Relaxed structures: Fe10Si

In Fe10Si, the spins of the Fe atoms were started parallel, alternating in sign from one plane of Fe to the next, or absent. The atoms, the lattice and the sizes of the moments relaxed in each state.

Fe10Si (C2/m), spins ferromagnetic, relaxed in PBEsol (VASP):
{"group": "C2/m", "cell": {"a": 11.477, "b": 3.934, "c": 6.079, "beta": 120.3}, "sites": [["Fe", "4i", 0.0444, 0.5, 0.7291], ["Fe", "4i", 0.0906, 0, 0.4568], ["Fe", "4i", 0.1378, 0.5, 0.1832], ["Fe", "4i", 0.1829, 0, 0.908], ["Fe", "4i", 0.2291, 0.5, 0.6381], ["Si", "2a", 0, 0, 0]]}

Fe10Si (C2/m), spins ferromagnetic, relaxed in r2SCAN (VASP) (doubtful):
{"group": "C2/m", "cell": {"a": 11.743, "b": 4.022, "c": 6.199, "beta": 120.06}, "sites": [["Fe", "4i", 0.0443, 0.5, 0.7304], ["Fe", "4i", 0.0908, 0, 0.4561], ["Fe", "4i", 0.1372, 0.5, 0.1835], ["Fe", "4i", 0.1811, 0, 0.9071], ["Fe", "4i", 0.2295, 0.5, 0.6401], ["Si", "2a", 0, 0, 0]]}

Fe10Si (C2/m), spins alternating (010) planes, relaxed in PBEsol (VASP) (doubtful: the cells may differ in a second way, such as a distortion that only some of them made, so their differences needn't come from the stated change):
{"group": "C2/m", "cell": {"a": 12.265, "b": 3.524, "c": 5.374, "beta": 105.07}, "sites": [["Fe", "4i", 0.0465, 0.5, 0.7197], ["Fe", "4i", 0.0924, 0, 0.4664], ["Fe", "4i", 0.1399, 0.5, 0.1882], ["Fe", "4i", 0.1848, 0, 0.9079], ["Fe", "4i", 0.2267, 0.5, 0.6373], ["Si", "2a", 0, 0, 0]]}

Fe10Si (C2/m), no spin, relaxed in PBEsol (VASP) (doubtful: the cells may differ in a second way, such as a distortion that only some of them made, so their differences needn't come from the stated change):
{"group": "C2/m", "cell": {"a": 11.136, "b": 3.86, "c": 6.368, "beta": 124.67}, "sites": [["Fe", "4i", 0.0508, 0.5, 0.3894], ["Fe", "4i", 0.1039, 0, 0.6842], ["Fe", "4i", 0.1415, 0.5, 0.132], ["Fe", "4i", 0.1901, 0, 0.4153], ["Fe", "4i", 0.2304, 0.5, 0.8696], ["Si", "2a", 0, 0, 0]]}

Fe10Si (C2/m), no spin, relaxed in r2SCAN (VASP) (doubtful: the cells may differ in a second way, such as a distortion that only some of them made, so their differences needn't come from the stated change):
{"group": "C2/m", "cell": {"a": 11.188, "b": 3.867, "c": 6.372, "beta": 124.71}, "sites": [["Fe", "4i", 0.0496, 0.5, 0.7124], ["Fe", "4i", 0.1042, 0, 0.5247], ["Fe", "4i", 0.1412, 0.5, 0.1516], ["Fe", "4i", 0.1903, 0, 0.9652], ["Fe", "4i", 0.2306, 0.5, 0.5919], ["Si", "2a", 0, 0, 0]]}
